Relaxed structures from a DFT study of an N vacancy near the interface of Al2O3 on Al0.25Ga0.75N(0001)

They can include metastable forms and reference structures, such as a clean host or a free molecule. Learned potentials proposed many of the starting structures, and made any amorphous part.

A periodic cell (Al71Ga56H4N74O79, charge -2, net moment 1 μB), relaxed in r2SCAN:
284
Lattice="11.4785 0 0 -0.4415 11.47 0 -0.3357 -0.4538 23.5157" pbc="T T T"
N 5.586 3.173 0.026
N 0.812 10.078 0.035
N 2.539 3.99 0.116
N 10.958 4.785 0.117
N 7.853 5.488 0.061
N 0.365 1.663 0.204
N 8.73 2.388 0.152
N 4.725 6.282 0.202
N 1.756 7.062 0.245
N 6.93 8.589 0.183
N 3.968 9.313 0.233
N 6.552 0.156 0.322
N 10.039 7.839 0.306
N 9.135 10.915 0.335
Al 5.185 1.448 0.733
Ga 2.188 2.166 0.731
Ga 7.359 3.714 0.703
Ga 2.581 10.613 0.741
Ga 10.487 2.991 0.765
Ga 4.329 4.456 0.779
Ga 1.231 5.247 0.815
Ga 9.582 5.999 0.822
Ga 6.551 6.761 0.794
Al 3.495 7.567 0.846
Ga 0.368 8.335 0.835
Al 8.304 0.707 0.905
Ga 8.681 9.09 0.918
Al 5.671 9.828 0.875
Ga 10.988 11.312 0.855
N 5.188 1.394 2.667
N 2.162 2.158 2.689
N 10.518 2.959 2.702
N 7.402 3.725 2.691
N 4.321 4.486 2.729
N 6.53 6.8 2.741
N 3.404 7.551 2.723
N 0.397 8.245 2.732
N 2.607 10.671 2.65
N 8.262 0.672 2.776
N 1.246 5.276 2.752
N 9.612 6.006 2.765
N 8.738 9.092 2.825
N 5.671 9.885 2.754
N 10.998 11.331 2.781
Al 3.445 0.91 3.331
Ga 5.641 3.188 3.333
Al 6.517 0.178 3.353
Ga 0.373 1.672 3.384
Ga 8.743 2.469 3.369
Ga 2.551 3.955 3.358
Ga 10.953 4.736 3.391
Ga 7.838 5.503 3.373
Ga 4.753 6.287 3.363
Al 1.685 7.025 3.378
Ga 10.097 7.809 3.39
Ga 6.968 8.587 3.426
Ga 3.856 9.37 3.365
Ga 9.221 10.887 3.443
Ga 0.912 10.032 3.562
N 3.404 0.892 5.236
N 6.536 0.183 5.25
N 0.284 1.853 5.301
N 8.768 2.491 5.325
N 5.642 3.216 5.288
N 2.557 3.956 5.306
N 10.905 4.74 5.348
N 7.811 5.558 5.323
N 4.803 6.326 5.316
N 1.692 6.947 5.261
N 10.056 7.868 5.335
N 3.782 9.413 5.309
N 6.995 8.586 5.375
N 9.252 10.866 5.384
Ga 8.326 0.672 5.93
Ga 5.155 1.412 5.892
Ga 2.08 2.162 5.933
Ga 7.406 3.743 5.921
Ga 4.314 4.514 5.887
Ga 1.222 5.229 5.949
Ga 9.617 6.074 5.922
Al 6.532 6.826 5.911
Ga 3.401 7.596 5.9
Ga 0.452 8.444 5.85
Al 8.774 9.125 5.941
Ga 5.586 9.881 5.91
Al 2.254 10.632 5.865
Ga 0.17 -0.061 6.032
Al 10.482 2.998 5.957
N 4.26 4.502 7.837
N 6.521 6.817 7.804
N 8.738 9.117 7.848
N 2.531 10.599 7.825
N 8.259 0.721 7.898
N 5.136 1.451 7.854
N 2.038 2.235 7.937
N 10.474 2.934 7.879
N 7.423 3.71 7.883
N 1.239 5.222 7.941
N 9.6 6.03 7.872
N 3.419 7.622 7.87
N 0.33 8.311 7.906
N 5.563 9.881 7.868
N -0.119 0 8.062
Ga 5.611 3.237 8.431
Ga 4.742 6.309 8.404
Ga 6.949 8.632 8.43
Al 3.822 9.386 8.447
Ga 6.479 0.2 8.488
Ga 3.361 0.907 8.482
Al 8.734 2.458 8.469
Al 2.561 3.969 8.474
Ga 10.892 4.741 8.504
Ga 7.828 5.535 8.462
Ga 1.657 7.063 8.491
Ga 10.053 7.812 8.498
Ga 0.764 10.113 8.512
Ga 9.166 10.909 8.524
Al 0.306 1.719 8.572
N 4.755 6.285 10.335
N 8.761 2.478 10.363
N 5.59 3.277 10.381
N 2.645 3.988 10.397
N 7.798 5.546 10.421
N 6.918 8.703 10.377
N 3.836 9.42 10.366
N 6.439 0.21 10.463
N 3.351 0.894 10.482
N 0.291 1.715 10.533
N 10.859 4.713 10.49
N 1.681 7.032 10.493
N 10.038 7.772 10.466
N 0.83 10.053 10.519
N 9.172 10.897 10.495
Ga 7.39 3.727 10.914
Ga 1.223 5.206 10.883
Ga 6.488 6.875 10.947
Ga 5.104 1.517 11.013
Al 4.371 4.571 10.979
Ga 3.479 7.605 10.963
Ga 8.724 9.115 11.005
Al 5.574 9.913 10.975
Ga 8.247 0.698 11.076
Ga 2.078 2.237 11.06
Al 10.442 2.949 11.054
Ga 0.326 8.267 11.127
Al 2.532 10.604 11.102
Ga -0.079 -0.171 11.169
Ga 9.526 6.023 11.166
H 8.222 0.756 12.612
O 1.15 4.986 12.725
O 6.588 7.335 12.727
O 5.333 9.902 12.727
O 7.332 3.398 12.761
O 4.724 4.764 12.75
O 3.864 7.482 12.778
O 9.05 8.964 12.837
O 4.741 2.022 12.856
O 10.399 2.982 12.887
O 2.587 10.794 12.913
O 1.878 2.423 13
O 8.995 6.108 13.016
O -0.261 10.737 13.001
O 0.22 7.883 13.056
Al 5.689 3.395 13.621
Al 8.146 7.642 13.553
Al 8.753 2.854 13.748
Al 0.522 3.547 13.66
Al 5.314 8.287 13.686
Al 3.975 6.036 13.796
Al 0.824 6.376 13.774
Al 4.168 10.731 13.825
Al 10.566 9.2 13.931
Al 3.328 2.166 13.986
Al 1.138 11.16 14.177
O 8.692 1.285 14.635
O -0.371 5.376 14.615
O 2.393 6.173 14.654
O 5.546 0.391 14.82
O 4.147 3.54 14.849
Al 9.327 5.707 14.795
O 6.956 8.556 14.758
O 5.092 6.767 14.918
O 4.238 9.302 14.865
O 3.099 0.701 15.009
O 9.583 7.601 14.999
O 0.442 0.812 15.055
O 6.684 2.908 15.087
O 9.026 3.953 15.06
O 0.76 9.664 15.129
O 9.478 10.192 15.125
Al 10.173 0.445 15.252
Al 7.044 1.083 15.436
O 0.853 3.361 15.399
O 7.514 5.844 15.532
Al 8.004 9.536 15.842
Al 6.501 7.229 16.007
Al 7.498 4.131 16.186
Al -0.121 4.74 16.33
Al 4.509 0.754 16.357
Al 2.348 6.347 16.423
O 7.265 11.004 16.409
Al 0.556 1.927 16.551
Al 4.355 3.864 16.589
Al 4.026 9.025 16.556
O 2.508 8.097 16.733
O 10.313 1.27 16.782
O 9.74 5.694 16.827
Al 0.99 9.124 16.775
O 0.741 6.126 16.906
Al 9.642 7.477 16.911
O 6.153 1.336 17.041
O 7.979 8.168 16.986
O 3.821 2.271 17.142
O 5.935 4.415 17.236
O 5.308 7.942 17.219
O 3.275 5.119 17.284
O 10.809 8.778 17.301
O 3.956 10.658 17.294
O -0.209 3.401 17.544
O 8.492 3.694 17.667
Al 7.167 0.285 17.933
O 1.505 1.312 17.983
Al 9.617 2.379 17.951
O 1.575 9.81 18.36
Al 9.08 5.244 18.557
O 8.49 1.106 18.651
Al 3.296 2.242 18.833
O 9.725 7.131 18.869
Al 5.074 7.579 18.944
Al 10.271 9.194 18.986
Al 1.522 -0.084 19.098
Al 5.898 4.543 19.063
O 5.904 10.706 19.089
O 2.11 3.591 19.192
Al 2.932 5.219 19.243
O 3.747 8.727 19.246
O 8.676 10.022 19.184
Al 4.087 10.567 19.215
O -0.632 10.912 19.186
Al 0.281 3.366 19.331
O 4.655 5.914 19.292
O 1.698 6.559 19.36
O 3.407 0.525 19.457
O 10.564 2.057 19.48
O 4.802 3.186 19.529
O 10.651 4.847 19.466
Al 1.952 8.364 19.52
Al 9.848 0.385 19.564
O 7.537 5.121 19.571
Al -0.176 6.569 19.685
Al 7.112 9.603 19.725
O 6.504 8.011 19.796
O 0.131 8.42 19.943
O 1.591 -0.346 21.006
O 6.722 1.99 21.208
O 0.552 3.536 21.206
O 3.053 5.03 21.166
O 3.989 10.522 21.174
O 9.292 0.516 21.287
O 2.06 8.59 21.33
O 3.403 2.204 21.401
Al 5.235 2.844 21.441
O 5.798 4.672 21.407
O 10.812 6.276 21.444
O 8.941 3.758 21.465
Al 7.595 5.039 21.527
O 7.242 9.672 21.492
Al 3.188 0.373 21.552
O 8.015 6.835 21.59
O 4.829 7.545 21.575
O 10.014 9.189 21.586
Al 0.481 9.515 21.627
Al 10.596 4.457 21.737
Al 8.335 2.028 21.781
Al 2.241 3.552 21.763
Al 6.629 7.987 21.765
Al 4.473 5.803 21.86
Al 3.681 8.913 21.9
Al 9.625 7.452 22.006
Al 8.755 10.389 22.041
H 0.017 1.169 22.699
H 1.399 6.617 22.741
H 6.253 -0.318 22.812
N 3.172 0.432 23.505

A periodic cell (Al71Ga56H4N74O79, charge -1), relaxed in r2SCAN:
284
Lattice="11.4785 0 0 -0.4415 11.47 0 -0.3357 -0.4538 23.5157" pbc="T T T"
N 3.486 0.851 0.033
N 5.572 3.152 0.036
N 2.529 3.967 0.12
N 10.945 4.764 0.109
N 7.832 5.47 0.057
N 0.795 10.056 0.054
N 0.354 1.635 0.228
N 8.718 2.372 0.154
N 4.712 6.268 0.204
N 1.752 7.034 0.23
N 6.908 8.581 0.191
N 6.54 0.141 0.334
N 10.009 7.816 0.296
N 3.937 9.313 0.269
N 9.129 10.904 0.348
Al 5.172 1.431 0.742
Ga 2.178 2.15 0.741
Ga 7.345 3.695 0.695
Ga 10.476 2.972 0.759
Ga 4.318 4.441 0.774
Ga 1.218 5.221 0.8
Ga 9.562 5.972 0.802
Ga 6.537 6.746 0.787
Al 3.482 7.551 0.847
Ga 0.346 8.289 0.789
Ga 2.537 10.589 0.802
Al 8.292 0.694 0.907
Ga 8.661 9.077 0.908
Al 5.652 9.818 0.886
Ga 10.976 11.283 0.875
N 5.168 1.368 2.679
N 2.155 2.142 2.704
N 10.513 2.931 2.702
N 7.39 3.702 2.689
N 4.315 4.474 2.729
N 1.239 5.245 2.743
N 9.591 5.967 2.748
N 6.52 6.788 2.738
N 3.392 7.542 2.728
N 0.364 8.161 2.68
N 8.254 0.655 2.782
N 8.718 9.079 2.819
N 5.64 9.878 2.77
N 2.502 10.628 2.768
N 10.999 11.292 2.821
Ga 5.632 3.174 3.329
Al 1.679 6.985 3.347
Al 6.509 0.169 3.36
Al 3.431 0.902 3.35
Ga 0.371 1.66 3.384
Ga 8.736 2.456 3.367
Ga 2.549 3.943 3.353
Ga 10.944 4.714 3.377
Ga 7.819 5.481 3.363
Ga 4.747 6.275 3.357
Ga 10.051 7.764 3.351
Ga 6.948 8.575 3.419
Ga 3.835 9.355 3.383
Ga 9.203 10.87 3.449
Ga 0.788 9.896 3.55
N 1.691 6.971 5.241
N 6.548 0.187 5.258
N 3.438 0.946 5.255
N 0.311 1.845 5.307
N 8.779 2.489 5.324
N 5.652 3.233 5.285
N 2.562 3.986 5.302
N 10.912 4.733 5.336
N 7.803 5.555 5.315
N 4.8 6.343 5.312
N 10.009 7.837 5.301
N 3.749 9.445 5.335
N 6.981 8.595 5.369
N 9.284 10.861 5.39
Ga 0.389 8.404 5.695
Ga 8.347 0.672 5.935
Ga 5.199 1.445 5.907
Ga 2.099 2.211 5.948
Ga 7.417 3.745 5.922
Ga 4.324 4.529 5.889
Ga 1.219 5.245 5.943
Ga 9.604 6.05 5.911
Al 6.534 6.831 5.909
Ga 3.406 7.604 5.904
Al 8.763 9.124 5.927
Ga 5.594 9.892 5.921
Ga 0.215 -0.023 6.035
Al 10.493 2.995 5.955
Al 2.409 10.759 5.978
N 4.274 4.52 7.835
N 6.535 6.831 7.799
N 0.364 8.389 7.758
N 8.753 9.131 7.828
N 8.281 0.734 7.897
N 5.162 1.472 7.863
N 2.057 2.262 7.941
N 10.493 2.945 7.873
N 7.442 3.727 7.88
N 1.249 5.254 7.926
N 9.621 6.048 7.858
N 3.436 7.647 7.863
N 5.585 9.897 7.872
N 2.58 10.638 7.872
N -0.084 0.013 8.026
Ga 5.632 3.262 8.441
Ga 4.756 6.325 8.407
Ga 1.661 7.106 8.448
Ga 10.088 7.842 8.447
Ga 6.97 8.643 8.431
Ga 6.502 0.216 8.501
Ga 3.394 0.958 8.524
Al 8.75 2.474 8.47
Al 2.574 4.002 8.478
Ga 10.905 4.755 8.5
Ga 7.847 5.553 8.461
Al 3.858 9.399 8.472
Ga 0.795 10.142 8.521
Ga 9.192 10.92 8.509
Al 0.325 1.738 8.575
N 4.768 6.302 10.332
N 8.777 2.494 10.359
N 5.606 3.295 10.384
N 2.656 4.012 10.393
N 7.815 5.563 10.414
N 1.686 7.062 10.447
N 10.075 7.792 10.42
N 6.941 8.717 10.373
N 3.859 9.433 10.375
N 6.459 0.225 10.472
N 3.368 0.919 10.499
N 0.307 1.726 10.526
N 10.875 4.727 10.478
N 0.85 10.067 10.505
N 9.201 10.909 10.472
Ga 7.408 3.744 10.92
Ga 1.234 5.236 10.872
Ga 6.503 6.888 10.947
Ga 5.127 1.536 11.032
Al 4.385 4.588 10.983
Ga 3.487 7.617 10.961
Ga 8.753 9.126 10.986
Al 5.598 9.925 10.988
Ga 8.275 0.711 11.072
Ga 2.089 2.264 11.074
Al 10.457 2.965 11.054
Ga 0.343 8.285 11.13
Al 2.553 10.62 11.108
Ga -0.061 -0.156 11.174
Ga 9.546 6.044 11.151
H 8.282 0.754 12.608
O 4.736 4.776 12.75
O 1.164 5.015 12.71
O 6.596 7.345 12.722
O 5.345 9.909 12.733
O 7.34 3.399 12.761
O 3.862 7.485 12.774
O 9.072 8.962 12.816
O 4.745 2.037 12.862
O 10.408 2.998 12.881
O 2.595 10.797 12.912
O 1.881 2.453 13.001
O 9.01 6.119 12.998
O 0.234 7.892 13.043
O -0.245 10.741 12.992
Al 8.158 7.651 13.546
Al 5.695 3.407 13.628
Al 8.763 2.854 13.746
Al 0.519 3.587 13.668
Al 5.32 8.291 13.689
Al 3.979 6.04 13.798
Al 0.833 6.39 13.777
Al 4.174 10.734 13.829
Al 10.576 9.205 13.931
Al 3.327 2.182 13.992
Al 1.145 11.166 14.184
O 8.693 1.288 14.635
O -0.36 5.362 14.598
O 2.398 6.177 14.658
O 5.547 0.397 14.822
O 4.147 3.559 14.848
Al 9.333 5.706 14.784
O 6.966 8.561 14.753
O 5.099 6.776 14.912
O 4.241 9.304 14.865
O 3.098 0.707 15.004
O 9.596 7.599 14.988
O 0.441 0.81 15.058
O 6.685 2.913 15.091
O 9.03 3.955 15.055
O 0.756 9.662 15.125
O 9.477 10.194 15.114
Al 10.171 0.447 15.256
Al 7.045 1.089 15.44
O 0.858 3.362 15.403
O 7.518 5.846 15.522
Al 8.005 9.541 15.843
Al 6.508 7.232 16.005
Al 7.5 4.136 16.184
Al -0.121 4.739 16.332
Al 4.51 0.755 16.357
Al 2.347 6.35 16.427
O 7.267 11.007 16.413
Al 0.556 1.928 16.552
Al 4.352 3.869 16.591
Al 4.027 9.026 16.555
O 2.509 8.1 16.733
O 10.313 1.269 16.786
O 9.742 5.689 16.819
Al 0.987 9.12 16.775
O 0.734 6.136 16.894
Al 9.645 7.471 16.905
O 6.15 1.338 17.044
O 7.984 8.166 16.979
O 3.816 2.271 17.132
O 5.931 4.42 17.237
O 5.308 7.941 17.219
O 3.267 5.118 17.292
O 10.804 8.777 17.299
O 3.952 10.658 17.296
O -0.21 3.402 17.547
O 8.489 3.693 17.664
Al 7.16 0.284 17.938
O 1.509 1.314 17.99
Al 9.611 2.376 17.953
O 1.567 9.804 18.364
Al 9.074 5.241 18.556
O 8.484 1.103 18.657
Al 3.269 2.226 18.814
O 9.719 7.118 18.866
Al 5.062 7.575 18.942
Al 10.268 9.196 18.981
Al 1.518 -0.089 19.105
Al 5.885 4.535 19.064
O 5.895 10.705 19.097
O 2.102 3.583 19.2
Al 2.922 5.211 19.248
O 8.67 10.015 19.197
Al 4.078 10.563 19.219
O -0.637 10.912 19.186
Al 0.275 3.358 19.333
O 4.644 5.912 19.306
O 3.737 8.724 19.252
O 1.687 6.553 19.364
O 3.395 0.516 19.465
O 10.558 2.052 19.482
O 4.782 3.176 19.53
O 10.64 4.836 19.48
Al 1.943 8.359 19.526
Al 9.842 0.381 19.567
O 7.525 5.112 19.572
Al -0.185 6.564 19.689
Al 7.102 9.603 19.735
O 6.482 8.013 19.809
O 0.119 8.417 19.948
O 1.576 -0.355 21.022
O 6.707 1.974 21.214
O 0.542 3.52 21.211
O 3.037 5.017 21.174
O 3.976 10.515 21.195
O 9.289 0.51 21.294
O 2.045 8.579 21.343
O 3.395 2.18 21.429
Al 5.218 2.828 21.429
O 5.781 4.658 21.409
O 10.797 6.269 21.447
O 8.924 3.746 21.465
Al 7.577 5.027 21.518
O 7.235 9.666 21.505
Al 3.172 0.355 21.573
O 7.989 6.826 21.591
O 4.806 7.545 21.599
O 10.008 9.18 21.603
Al 0.466 9.504 21.632
Al 10.582 4.444 21.72
Al 8.323 2.017 21.778
Al 2.231 3.533 21.761
Al 6.607 7.984 21.765
Al 4.46 5.794 21.856
Al 3.658 8.911 21.924
Al 9.6 7.441 21.994
Al 8.75 10.383 22.047
H 0.009 1.127 22.723
H 1.415 6.578 22.725
H 6.24 -0.334 22.825

A periodic cell (Al71Ga56H4N74O79, net moment 1 μB), relaxed in r2SCAN:
284
Lattice="11.4785 0 0 -0.4415 11.47 0 -0.3357 -0.4538 23.5157" pbc="T T T"
N 3.502 0.903 -0.001
N 5.584 3.187 0.037
N 2.53 4.009 0.126
N 10.955 4.795 0.124
N 7.851 5.5 0.07
N 0.813 10.097 0.056
N 0.361 1.677 0.211
N 8.731 2.402 0.156
N 4.713 6.294 0.206
N 6.93 8.593 0.184
N 3.962 9.326 0.239
N 6.546 0.169 0.312
N 1.732 7.093 0.292
N 10.054 7.848 0.339
N 9.129 10.923 0.34
Al 5.184 1.466 0.719
Ga 2.185 2.185 0.722
Ga 7.356 3.724 0.689
Ga 2.585 10.633 0.725
Ga 10.484 3.004 0.761
Ga 4.325 4.468 0.769
Ga 1.222 5.266 0.817
Ga 9.578 6.003 0.818
Ga 6.543 6.765 0.782
Al 3.487 7.578 0.844
Ga 10.976 11.329 0.83
Al 8.294 0.721 0.884
Ga 0.363 8.378 0.877
Ga 8.673 9.092 0.904
Al 5.674 9.839 0.851
N 5.186 1.407 2.664
N 2.15 2.177 2.701
N 10.523 2.961 2.719
N 7.403 3.729 2.69
N 4.31 4.494 2.73
N 6.518 6.798 2.739
N 3.391 7.565 2.734
N 5.674 9.895 2.739
N 2.613 10.694 2.662
N 8.249 0.682 2.761
N 1.235 5.324 2.774
N 9.615 6.015 2.772
N 0.397 8.348 2.824
N 8.723 9.087 2.818
N 10.974 11.347 2.78
Al 6.507 0.187 3.333
Al 3.455 0.948 3.311
Ga 5.641 3.202 3.318
Ga 2.539 3.985 3.345
Ga 3.881 9.37 3.321
Ga 0.369 1.676 3.371
Ga 8.736 2.474 3.357
Ga 10.949 4.743 3.388
Ga 7.831 5.505 3.36
Ga 4.744 6.288 3.351
Al 1.669 7.074 3.394
Ga 10.072 7.814 3.388
Ga 6.952 8.578 3.404
Ga 9.171 10.884 3.394
Ga 0.91 10.153 3.489
N 6.509 0.178 5.236
N 3.403 0.917 5.234
N 0.304 1.635 5.336
N 8.776 2.468 5.318
N 5.634 3.217 5.279
N 2.516 3.986 5.301
N 10.92 4.678 5.349
N 7.793 5.536 5.315
N 4.768 6.315 5.311
N 1.61 7.101 5.298
N 9.993 7.814 5.335
N 3.838 9.382 5.279
N 9.134 10.82 5.343
N 6.967 8.552 5.357
Al 2.569 10.646 5.842
Ga 8.273 0.676 5.926
Ga 5.174 1.435 5.898
Ga 2.075 2.187 5.942
Ga 7.406 3.727 5.919
Ga 4.301 4.504 5.888
Ga 9.591 6.001 5.924
Al 6.509 6.798 5.909
Ga 3.401 7.585 5.914
Al 8.707 9.07 5.935
Ga 5.628 9.867 5.911
Al 10.503 2.917 5.954
Ga 1.197 5.28 5.955
Ga 0.254 8.425 5.98
Ga 10.936 11.241 5.994
N 5.142 1.438 7.848
N 4.256 4.49 7.831
N 6.518 6.8 7.797
N 8.732 9.089 7.833
N 2.522 10.594 7.758
N 8.27 0.698 7.887
N 2.042 2.223 7.92
N 10.486 2.895 7.865
N 7.426 3.689 7.874
N 1.238 5.22 7.93
N 9.602 6.001 7.868
N 3.416 7.617 7.866
N 0.326 8.3 7.929
N 5.563 9.872 7.857
N -0.08 -0.058 7.956
Ga 5.613 3.23 8.438
Ga 4.743 6.294 8.413
Ga 6.94 8.611 8.442
Al 3.829 9.375 8.45
Ga 6.486 0.187 8.5
Ga 3.373 0.911 8.489
Al 0.317 1.684 8.547
Al 8.737 2.44 8.468
Al 2.56 3.964 8.477
Ga 10.893 4.711 8.508
Ga 7.823 5.515 8.47
Ga 1.666 7.043 8.513
Ga 10.029 7.78 8.522
Ga 0.782 10.085 8.548
Ga 9.169 10.874 8.515
N 4.754 6.276 10.333
N 8.766 2.459 10.353
N 5.591 3.266 10.375
N 2.643 3.973 10.388
N 7.799 5.53 10.42
N 6.919 8.693 10.376
N 3.834 9.416 10.351
N 6.445 0.201 10.46
N 3.353 0.88 10.465
N 0.292 1.678 10.499
N 10.864 4.691 10.482
N 1.683 7.023 10.488
N 10.042 7.753 10.467
N 0.839 10.041 10.51
N 9.196 10.878 10.46
Ga 7.394 3.708 10.918
Ga 1.225 5.193 10.892
Ga 5.108 1.508 11.022
Al 4.371 4.558 10.986
Ga 6.489 6.859 10.962
Ga 3.483 7.597 10.972
Ga 8.728 9.101 11.011
Al 5.576 9.905 10.983
Ga 8.261 0.679 11.073
Ga 2.074 2.223 11.063
Al 10.447 2.925 11.051
Ga 0.327 8.25 11.147
Al 2.54 10.596 11.115
Ga -0.074 -0.187 11.19
Ga 9.527 6 11.18
H 8.275 0.684 12.607
O 4.736 4.762 12.746
O 1.162 4.986 12.723
O 6.594 7.338 12.728
O 5.325 9.903 12.725
O 4.727 2.019 12.845
O 7.332 3.364 12.753
O 3.871 7.48 12.775
O 9.059 8.956 12.832
O 10.401 2.972 12.876
O 2.586 10.786 12.909
O 1.867 2.418 12.987
O 8.999 6.1 13.013
O 0.229 7.872 13.05
O -0.253 10.724 12.994
Al 5.687 3.384 13.626
Al 8.153 7.638 13.562
Al 0.511 3.56 13.671
Al 5.319 8.29 13.697
Al 8.756 2.849 13.754
Al 3.987 6.032 13.799
Al 0.835 6.371 13.784
Al 4.164 10.736 13.834
Al 3.314 2.166 13.987
Al 10.569 9.186 13.953
Al 1.138 11.155 14.187
O 8.691 1.277 14.625
O -0.363 5.346 14.598
O 2.405 6.171 14.652
O 5.548 0.399 14.818
O 4.144 3.539 14.84
Al 9.336 5.699 14.801
O 6.963 8.559 14.758
O 5.1 6.771 14.918
O 4.243 9.305 14.867
O 3.1 0.689 14.998
O 9.605 7.598 14.989
O 0.441 0.802 15.061
O 6.687 2.911 15.086
O 9.029 3.947 15.06
O 0.753 9.649 15.122
O 9.476 10.191 15.124
Al 10.169 0.444 15.262
Al 7.047 1.085 15.44
O 0.867 3.353 15.403
O 7.525 5.849 15.523
Al 8.002 9.543 15.849
Al 6.509 7.23 16.012
Al 7.5 4.136 16.184
Al -0.109 4.741 16.333
Al 4.514 0.758 16.358
Al 2.358 6.356 16.422
O 7.269 11.011 16.416
Al 0.558 1.928 16.556
Al 4.351 3.869 16.583
Al 4.034 9.033 16.559
O 2.519 8.104 16.737
O 10.312 1.282 16.784
O 9.75 5.692 16.819
Al 0.994 9.118 16.774
O 0.741 6.148 16.876
Al 9.653 7.475 16.91
O 6.154 1.344 17.042
O 7.99 8.166 16.982
O 3.818 2.274 17.132
O 5.933 4.427 17.226
O 5.314 7.949 17.223
O 3.271 5.121 17.289
O 10.811 8.783 17.3
O 3.957 10.665 17.3
O -0.203 3.411 17.552
O 8.489 3.704 17.671
Al 7.165 0.295 17.939
O 1.515 1.325 17.992
Al 9.613 2.387 17.956
O 1.574 9.812 18.363
Al 9.082 5.251 18.559
O 8.488 1.112 18.659
Al 3.276 2.242 18.816
O 9.729 7.123 18.865
Al 5.074 7.585 18.947
Al 5.895 4.55 19.049
Al 10.278 9.209 18.976
Al 1.523 -0.08 19.101
O 5.904 10.711 19.095
O 2.108 3.597 19.208
Al 2.928 5.227 19.243
O 8.683 10.024 19.206
Al 4.088 10.574 19.217
O -0.63 10.924 19.184
Al 0.28 3.368 19.337
O 4.653 5.921 19.302
O 3.748 8.733 19.266
O 1.689 6.566 19.357
O 3.405 0.534 19.472
O 10.561 2.064 19.485
O 4.797 3.193 19.528
O 10.646 4.847 19.495
Al 1.948 8.37 19.523
Al 9.849 0.393 19.568
O 7.531 5.128 19.575
Al -0.179 6.577 19.695
Al 7.112 9.608 19.728
O 6.505 8.013 19.805
O 0.122 8.432 19.953
O 1.586 -0.34 21.017
O 6.716 1.994 21.223
O 0.548 3.529 21.221
O 3.043 5.045 21.174
O 3.987 10.533 21.188
O 9.297 0.526 21.297
O 2.052 8.589 21.343
O 3.405 2.216 21.423
Al 5.229 2.857 21.417
O 5.795 4.68 21.424
Al 3.187 0.386 21.541
O 8.936 3.768 21.475
Al 7.593 5.048 21.514
O 10.825 6.287 21.463
O 7.24 9.677 21.5
O 8.029 6.843 21.608
O 4.83 7.555 21.59
O 10.023 9.196 21.623
Al 0.476 9.52 21.625
Al 10.594 4.465 21.722
Al 8.336 2.038 21.773
Al 2.238 3.563 21.759
Al 6.632 7.99 21.754
Al 4.469 5.813 21.854
Al 3.678 8.919 21.892
Al 9.638 7.459 22.026
Al 8.753 10.395 22.036
H 0.012 1.189 22.706
H 6.242 -0.302 22.801
H 1.346 6.666 22.787
